Relaxed structures: AuNb on amorphous SiO2

The learned potential PET-MAD made the oxide and the electrode by melting and quenching. DFT then relaxed the atoms toward forces of 0.1 eV/Å.

A periodic stack of oxide and electrode (Au35Nb34O68Si34), relaxed in r2SCAN:
171
Lattice="10.5 0 0 0 10.5 0 0 0 24.9715" pbc="T T T"
Si 6.481 4.933 0.285
O 8.863 2.742 0.438
Si 3.708 6.063 0.414
O 2.879 4.695 0.765
O 5.233 5.777 0.799
O 5.286 9.813 0.765
Si 3.972 0.291 0.879
Si 0.214 7.21 0.875
O 9.09 7.334 0.924
O 7.855 10.008 0.865
O 0.527 5.624 0.982
O 0.82 2.938 1.233
O 2.683 9.892 1.248
O 3.266 7.305 1.326
O 7.624 5.059 1.435
Si 1.464 4.423 1.502
Si 9.825 2.438 1.7
O 4.105 1.44 2.026
Si 8.274 6.422 1.987
O 0.951 8.08 2.057
Si 2.523 8.519 2.064
O 9.676 0.864 2.179
Si 8.185 0.153 2.311
O 7.246 1.439 2.586
O 7.08 7.269 2.67
O 9.36 3.411 2.905
O 1.585 4.476 3.121
O 9.434 6.163 3.079
O 5.568 3.301 3.347
Si 4.38 2.131 3.474
O 3.253 8.852 3.505
O 7.857 9.597 3.532
Si 6.685 2.195 3.899
O 3.364 6.377 3.994
Si 7.199 8.163 4.007
O 2.99 2.542 4.198
O 5.423 1.228 4.434
Si 9.351 3.419 4.521
Si 1.78 3.596 4.469
Si 4.018 7.811 4.504
O 5.628 8.128 4.592
Si 9.56 6.381 4.663
O 7.944 2.611 4.861
O 0.366 2.865 4.894
O 0.624 6.798 4.989
O 8.342 7.459 4.996
O 9.234 4.883 5.227
Si 2.195 6.322 5.195
O 2.144 4.739 5.587
O 3.088 7.586 5.941
Au 3.154 0.181 6.917
Au 5.327 1.993 7.228
Au 5.16 4.682 7.412
Au 0.677 9.789 7.649
Au 2.261 2.646 7.795
Au 5.706 7.397 7.81
Au 8.426 7.601 7.923
Au 7.825 4.824 8.135
Au 0.615 7.078 8.12
Au 8.276 10.44 8.174
Nb 3.132 8.204 8.381
Au 5.431 10.069 8.416
Au 0.02 4.367 8.527
Au 2.772 5.393 8.836
Au 7.407 2.378 9.341
Au 10.458 1.389 9.369
Nb 4.47 2.975 9.614
Nb 2.812 0.375 9.707
Nb 9.988 8.978 10
Nb 5.554 5.668 10.052
Nb 7.269 8.785 10.263
Nb 8.58 6.197 10.414
Nb 1.967 3.165 10.487
Nb 0.658 6.231 10.737
Au 4.604 8.598 10.743
Nb 5.681 0.836 10.965
Au 9.812 3.503 11.197
Au 1.847 8.85 11.35
Nb 8.365 0.777 11.531
Nb 3.253 6.287 11.489
Nb 7.136 3.748 11.713
Nb 0.464 0.876 12.087
Nb 4.452 3.874 12.213
Nb 3.196 1.26 12.441
Nb 6.334 6.599 12.362
Nb 9.108 8.345 12.511
Nb 1.59 3.909 12.965
Nb 9.127 5.539 13.149
Nb 6.284 9.592 13.052
Au 1.117 6.776 13.453
Nb 6.19 1.721 13.646
Au 3.885 8.178 13.567
Nb 9.138 2.89 13.797
Nb 1.381 9.553 13.989
Nb 8.947 0.214 14.245
Nb 3.879 5.591 14.317
Nb 6.509 4.297 14.453
Nb 7.323 7.435 14.737
Au 4.004 0.178 14.834
Nb 0.958 1.597 14.915
Nb 3.761 3.01 14.878
Nb 1.129 4.705 15.389
Nb 9.843 8.011 15.49
Au 6.782 9.943 15.904
Au 7.66 2.149 16.041
Au 8.921 5.354 15.954
Nb 1.995 7.476 16.12
Au 4.788 8.069 16.294
Au 6.158 5.716 16.777
Au 2.077 10.271 16.784
Au 9.729 0.292 16.86
Au 5.309 3.047 17.067
Au 10.09 3.109 17.081
Au 2.371 2.661 17.229
Au 3.438 5.276 17.172
Nb 0.677 5.899 17.733
Au 8.15 7.5 17.71
Au 0.206 8.552 18.155
Au 3.013 8.008 18.51
O 7.312 10.215 19.063
O 9.265 1.426 19.491
O 1.668 1.669 19.65
O 6.412 7.016 19.662
Si 7.041 8.614 19.704
O 4.31 2.319 19.905
O 6.884 2.342 19.938
Si 7.755 0.967 19.997
O 1.234 5.562 20.043
Si 0.134 1.744 20.268
O 5.554 4.621 20.438
Si 5.594 3.016 20.639
Si 2.941 1.964 20.664
O 10.482 3.274 20.869
Si 6.293 5.996 20.918
O 5.889 9.235 20.874
O 8.143 8.512 21.011
Si 1.202 4.282 21.186
Si 1.518 6.65 21.327
O 3.046 7.124 21.326
O 0.228 0.582 21.363
O 2.505 3.361 21.397
O 7.744 5.493 21.497
O 7.707 0.499 21.578
O 3.226 0.775 21.706
O 0.595 7.901 21.723
Si 7.146 9.482 21.901
O 5.468 6.777 22.098
O 5.431 2.684 22.238
O 1.222 5.399 22.372
Si 4.061 7.41 22.575
Si 0.166 0.364 22.939
O 7.842 2.743 22.996
Si 8.384 5.624 22.979
O 3.887 8.994 22.978
O 9.07 7.045 23.124
Si 10.25 8.094 23.114
Si 3.143 10.443 23.088
O 9.675 9.615 23.245
O 9.491 4.496 23.444
O 1.579 10.293 23.443
O 10.309 1.82 23.546
Si 6.353 2.487 23.548
O 6.856 9.181 23.481
Si 9.187 2.951 23.838
O 3.581 6.512 23.841
O 7.127 5.631 23.973
O 6.368 1.047 24.211
O 3.721 0.83 24.334
O 0.691 7.776 24.407
O 5.989 3.471 24.788
Si 6.606 10.089 24.808

A periodic stack of oxide and electrode (Au35Nb34O68Si34), relaxed in r2SCAN:
171
Lattice="10.5 0 0 0 10.5 0 0 0 27.0012" pbc="T T T"
O 6.882 6.594 0.062
O 5.339 4.428 0.325
Si 3.575 7.549 0.444
Si 5.241 2.879 0.782
O 9.432 3.034 0.844
O 6.765 2.352 0.897
Si 0.301 3.923 0.932
Si 5.907 5.768 1.042
O 7.214 9.069 1.088
O 1.649 3.069 1.22
O 4.657 6.748 1.344
O 2.875 8.669 1.356
Si 8.207 2.312 1.643
O 8.602 0.76 1.815
O 2.496 0.728 1.908
O 4.25 2.788 2.07
O 0.072 4.966 2.145
Si 2.69 2.302 2.192
O 6.783 5.328 2.332
Si 8.042 9.811 2.26
Si 2.621 9.739 2.522
O 9.291 8.853 2.594
O 7.935 3.035 3.074
O 1.283 9.316 3.295
O 7.079 10.016 3.535
Si 7.443 4.503 3.566
O 3.823 9.786 3.603
O 2.336 2.655 3.726
Si 10.356 5.435 3.675
Si 10.436 8.549 3.685
O 0.215 6.987 3.781
O 8.798 5.222 4.111
O 4.912 6.675 4.268
O 0.935 4.697 4.633
O 0.086 1.082 4.694
O 6.263 4.371 4.687
Si 2.17 3.712 4.935
Si 4.987 5.271 5.143
O 9.915 9.052 5.136
Si 6.805 10.014 5.127
O 3.591 4.449 5.204
Si 3.935 10.052 5.198
O 5.391 0.273 5.432
Si 5.228 7.564 5.644
O 6.595 8.452 5.583
Si 9.697 0.058 5.675
O 2.647 0.372 5.712
O 8.091 0.249 5.841
Si 1.271 1.212 5.873
O 4.012 8.598 5.934
O 1.708 2.746 6.176
O 5.298 6.158 6.522
O 0.222 0.445 6.927
Au 0.312 8.196 8.503
Au 9.614 3.79 8.68
Au 8.1 8.481 8.749
Au 7.404 5.504 8.774
Au 8.377 1.113 8.99
Au 1.604 5.716 9.027
Au 3.005 8.188 8.987
Au 1.808 2.935 9.113
Au 5.972 2.798 9.247
Au 1.742 0.173 9.278
Au 5.549 7.463 9.368
Au 5.99 10.173 9.456
Au 4.167 5.001 9.966
Nb 9.458 6.676 10.421
Nb 9.879 9.733 10.623
Au 4.074 1.191 10.668
Nb 8.011 3.795 10.907
Nb 10.267 1.839 10.957
Nb 0.34 4.434 11.155
Au 1.726 7.333 11.367
Nb 7.237 1.364 11.467
Au 6.474 6.062 11.65
Au 4.357 8.962 11.604
Nb 2.696 3.371 11.737
Au 7.859 8.424 12.008
Nb 1.745 10.381 12.021
Au 5.463 3.368 12.289
Nb 3.906 6.018 12.604
Au 8.934 5.772 12.888
Nb 9.259 0.258 13.221
Nb 10.417 8.169 13.171
Nb 3.745 0.868 13.496
Nb 8.798 3.058 13.522
Au 6.42 10.255 13.47
Nb 1.196 2.352 13.644
Nb 1.383 5.527 13.646
Nb 2.808 8.386 13.866
Au 5.672 7.758 13.994
Nb 3.652 3.853 14.402
Nb 6.491 5.12 14.396
Nb 5.9 2.188 14.797
Nb 8.474 7.968 14.933
Nb 0.988 10.265 14.851
Au 9.519 5.165 15.41
Nb 3.739 6.54 15.614
Nb 7.893 0.591 15.714
Nb 10.095 2.13 15.82
Nb 0.806 7.32 15.829
Nb 5.116 9.84 15.972
Nb 3.314 1.667 16.155
Nb 1.751 4.152 16.332
Nb 7.652 3.462 16.464
Nb 6.537 6.929 16.608
Nb 2.616 9.231 16.704
Nb 4.995 4.302 16.889
Au 9.951 9.554 17.036
Au 9.116 6.957 17.636
Au 1.207 1.19 17.84
Nb 6.07 1.573 17.769
Au 9.923 4.066 17.999
Au 2.145 6.337 18.016
Nb 4.448 7.853 18.033
Au 7.138 9.417 17.962
Au 8.764 1.433 18.327
Au 3.306 2.956 18.631
Au 3.966 0.119 18.677
Au 6.994 4.048 19.007
Au 6.88 6.835 19.301
Au 4.472 5.332 19.424
O 0.157 6.811 19.97
O 0.969 1.417 20.61
O 0.539 4.202 20.831
O 1.73 9.178 20.918
Si 0.668 7.931 21.101
Si 10.494 5.677 21.199
Si 0.357 2.701 21.445
Si 1.619 0.213 21.541
O 9.3 2.41 21.646
O 9.778 8.602 21.596
O 8.994 5.536 21.815
O 2.943 0.95 22.162
O 6.738 2.261 22.238
O 0.946 6.663 22.158
O 3.837 6.252 22.309
O 8.374 0.03 22.459
Si 8.22 1.615 22.529
O 6.644 6.683 22.484
O 0.552 0.036 22.767
O 3.574 3.643 22.79
Si 9.686 9.663 22.801
O 1.152 2.734 22.867
Si 7.933 5.827 23.012
Si 2.698 2.296 23.091
Si 5.163 6.793 23.146
Si 3.54 5.108 23.5
O 7.284 4.501 23.64
Si 6.852 2.974 23.738
O 4.953 8.301 23.666
O 8.21 2.112 24.107
O 8.694 6.565 24.217
O 9.63 8.998 24.245
O 4.886 5.64 24.314
O 2.289 5.164 24.524
O 3.052 1.867 24.602
O 5.577 2.67 24.639
O 4.948 0.075 24.917
Si 9.625 7.597 25.032
Si 5.206 9.002 25.101
Si 4.519 1.586 25.216
O 0.604 7.016 25.214
O 6.737 8.749 25.542
Si 1.51 5.82 25.798
O 4.243 8.34 26.205
O 0.575 4.719 26.543
O 9.02 7.906 26.497
O 4.457 1.891 26.78
Si 7.455 8.083 26.832
O 2.531 6.457 26.874

A periodic stack of oxide and electrode (Au35Nb34O68Si34), relaxed in r2SCAN:
171
Lattice="10.5 0 0 0 10.5 0 0 0 27.8587" pbc="T T T"
O 5.256 1.454 0.018
O 8.363 8.466 0.448
Si 9.771 7.668 0.717
Si 6.923 8.931 1.022
O 3.201 0.291 1.083
Si 5.885 1.356 1.499
O 0.142 8.782 1.459
O 6.745 10.484 1.599
O 9.958 6.33 1.667
O 6.494 2.811 2.022
O 6.762 7.824 2.166
O 1.061 0.462 2.297
O 2.085 6.12 2.316
O 4.219 4.418 2.391
Si 2.665 0.751 2.565
O 4.602 1.634 2.607
Si 0.533 5.741 2.75
Si 0.1 9.774 2.699
Si 5.146 3.2 2.925
O 0.483 4.121 2.904
Si 3.474 5.726 3.067
O 4.573 6.91 3.18
O 9.143 10.369 3.179
O 2.285 2.214 3.263
Si 6.074 7.417 3.526
O 3.208 10.123 3.639
Si 0.923 2.892 3.88
O 0.676 8.997 3.994
O 10.048 2.077 4.219
O 0.159 6.316 4.223
O 6.964 6.296 4.314
O 6.155 8.754 4.448
Si 9.082 0.8 4.529
O 5.408 3.492 4.479
O 3.034 5.425 4.583
O 7.523 1.163 4.929
Si 3.502 10.099 5.231
O 1.494 3.383 5.328
O 4.649 0.779 5.36
Si 0.584 9.415 5.55
O 9.823 10.444 5.725
Si 2.391 4.626 5.822
Si 0.022 6.472 5.826
Si 6.188 1.005 5.899
Si 7.32 6.166 5.906
O 2.012 10.138 5.939
O 4.218 8.829 6.021
Si 5.354 3.776 6.08
Si 5.859 8.762 6.052
O 8.937 6.075 6.17
O 0.276 8.012 6.313
O 6.462 4.899 6.447
O 1.254 5.604 6.516
O 3.804 4.112 6.559
O 6.619 7.463 6.641
O 5.983 2.4 6.724
O 6.462 10.122 6.734
Au 2.583 9.02 8.814
Au 10.312 9.987 9.118
Au 8.7 4.814 9.189
Au 8.79 1.972 9.335
Au 6.07 2.496 9.319
Au 3.562 3.877 9.368
Au 5.905 7.517 9.487
Au 8.648 7.747 9.537
Au 3.638 1.093 9.586
Au 1.026 2.035 9.58
Au 1.01 4.896 9.758
Au 3.211 6.65 9.99
Nb 6.708 10.373 10.156
Au 5.95 4.917 10.702
Nb 4.436 9.324 10.999
Nb 1.787 10.083 11.148
Nb 8.981 0.081 11.468
Nb 9.904 3.432 11.551
Nb 8.494 5.731 11.682
Nb 7.377 2.692 11.775
Nb 4.755 2.232 11.918
Au 10.147 8.071 11.866
Nb 7.164 8.206 11.91
Nb 3.024 4.514 11.956
Au 4.804 6.871 12.337
Au 1.483 1.996 12.525
Au 0.655 5.659 12.672
Nb 2.386 7.965 12.688
Nb 6.314 0.22 13.083
Au 3.555 10.493 13.431
Nb 5.795 4.705 13.577
Au 0.673 9.902 13.737
Nb 9.288 1.521 13.876
Nb 8.764 4.262 14.07
Au 8.511 9.307 14.087
Nb 3.477 2.965 14.163
Au 7.634 6.726 14.322
Nb 3.135 6.183 14.498
Nb 5.391 8.562 14.618
Nb 6.514 2.52 14.695
Nb 0.126 7.311 14.843
Nb 0.944 4.167 15.022
Au 1.338 1.358 15.507
Nb 2.602 8.916 15.606
Nb 4.394 1.08 15.937
Nb 7.388 0.307 15.972
Nb 4.151 4.301 16.33
Au 7.035 4.691 16.306
Nb 9.256 2.495 16.369
Nb 4.981 6.884 16.611
Nb 8.1 8.111 16.645
Nb 10.187 9.781 16.617
Nb 9.601 5.644 16.725
Nb 1.783 6.373 16.884
Nb 1.524 3.338 17.411
Nb 5.281 9.669 17.48
Nb 6.404 2.159 17.678
Au 2.394 0.254 17.82
Au 0.002 7.873 18.516
Au 3.203 8.123 18.495
Au 10.361 1.367 18.621
Au 3.866 2.536 18.664
Au 8.577 3.688 18.713
Au 7.937 10.183 18.666
Au 5.926 4.755 18.856
Au 3.229 5.26 18.937
Au 6.451 7.497 18.857
Au 0.4 5.104 19.206
Au 5.521 0.667 19.818
Si 0.642 8.787 20.638
O 8.266 10.234 20.821
O 0.825 10.432 20.853
O 2.078 8.245 21.245
O 7.359 7.712 21.308
O 9.941 8.337 21.678
Si 8.413 8.966 21.73
O 3.2 5.942 21.751
O 5.767 5.534 21.869
O 4.738 8.002 21.852
O 1.591 2.134 22.053
Si 6.103 7.125 22.14
Si 3.186 7.532 22.13
Si 1.018 0.635 22.288
O 3.838 3.524 22.383
Si 4.341 5.051 22.507
Si 2.414 3.099 23.058
O 10.225 0.545 23.324
O 8.03 9.262 23.3
O 1.936 10.259 23.372
O 1.538 4.413 23.494
O 6.465 7.228 23.714
O 2.909 7.606 23.735
O 4.389 5.478 24.084
O 2.715 2.308 24.435
Si 7.324 8.386 24.442
Si 0.673 10.266 24.449
O 10.448 6.03 24.888
Si 3.541 6.625 24.873
Si 1.163 4.953 24.996
O 0.267 8.802 24.99
O 6.287 9.262 25.332
O 8.436 7.677 25.377
Si 10.022 7.462 25.554
O 0.903 0.816 25.68
O 2.382 5.808 25.656
Si 1.795 2.181 25.765
O 0.942 3.581 25.882
O 4.364 7.516 25.936
Si 5.084 8.902 26.354
O 3.996 10.111 26.472
O 2.811 1.988 27.002
O 10.354 7.304 27.13
Si 3.783 0.82 27.537
O 5.746 8.718 27.815
